Relaxed surfaces of Mo2Si (I4/mcm)

Miller indices refer to the conventional cell with roughly a = 6.0 Å, c = 5.0 Å. A slab's termination, or an adsorbate's site, needn't be the most stable one. Unless it was free, the lattice is the bulk crystal's, which may come from another functional.

A (103) slab (56 Mo and 28 Si atoms), relaxed in r2SCAN:
84
Lattice="5.9304 0 0 0 18.4595 0 0 0 25.6487" pbc="T T F"
Si 0.086 18.097 7.324
Mo 3.614 4.925 7.846
Mo 0.611 14.095 7.865
Si 3.026 2.472 7.966
Si 0.025 11.646 7.966
Mo 2.041 6.646 8.132
Mo 4.93 15.964 8.119
Mo 2.09 16.882 8.423
Mo 5.147 7.648 8.472
Si 2.961 14.487 8.534
Si 0.022 5.269 8.614
Mo 3.943 0.25 8.778
Mo 0.873 9.415 8.848
Mo 1.02 1.27 9.022
Mo 3.935 10.565 9.135
Mo 5.019 3.073 9.585
Si 3.006 8.317 9.583
Mo 2.027 12.307 9.562
Mo 1.986 4.132 9.704
Mo 4.935 13.371 9.685
Si 0.04 17.511 9.698
Mo 3.927 5.972 10.315
Mo 0.956 15.191 10.298
Si 2.96 1.889 10.436
Si 5.924 11.124 10.448
Mo 0.939 6.976 10.606
Mo 3.895 16.199 10.592
Mo 5.01 8.807 11.107
Mo 2.069 18.022 11.096
Si 0.025 4.733 11.216
Si 2.976 13.963 11.212
Mo 5 0.641 11.37
Mo 2.018 9.866 11.377
Mo 0.945 2.445 11.891
Mo 3.885 11.675 11.856
Si 2.971 7.597 12.037
Mo 3.905 3.518 12.147
Si 0.001 16.818 12.053
Mo 0.94 12.733 12.158
Mo 2.049 5.304 12.69
Mo 5.009 14.533 12.692
Si 2.985 1.217 12.824
Si 5.922 10.447 12.824
Mo 5.009 6.361 12.956
Mo 2.049 15.591 12.959
Mo 0.94 8.162 13.491
Mo 3.905 17.376 13.501
Si 0.001 4.076 13.596
Si 2.971 13.298 13.612
Mo 3.885 9.219 13.793
Mo 0.945 18.449 13.758
Mo 5 1.794 14.279
Mo 2.018 11.029 14.272
Si 2.976 6.932 14.437
Si 0.025 16.162 14.432
Mo 5.01 12.088 14.542
Mo 2.069 2.873 14.552
Mo 0.939 13.918 15.043
Mo 3.895 4.696 15.056
Si 2.96 0.546 15.213
Si 5.924 9.77 15.201
Mo 3.927 14.923 15.334
Mo 0.956 5.703 15.35
Mo 1.986 16.763 15.945
Si 0.04 3.384 15.95
Mo 4.935 7.523 15.964
Mo 2.027 8.587 16.087
Si 3.006 12.578 16.066
Mo 5.019 17.822 16.064
Mo 3.935 10.329 16.514
Mo 1.02 1.165 16.627
Mo 0.873 11.479 16.801
Mo 3.943 2.185 16.871
Si 0.022 15.626 17.035
Si 2.961 6.408 17.115
Mo 2.09 4.012 17.226
Mo 5.147 13.247 17.176
Mo 4.93 4.931 17.53
Mo 2.041 14.248 17.517
Si 0.025 9.248 17.683
Si 3.026 18.422 17.682
Mo 0.611 6.799 17.784
Mo 3.614 15.969 17.803
Si 0.086 2.797 18.325
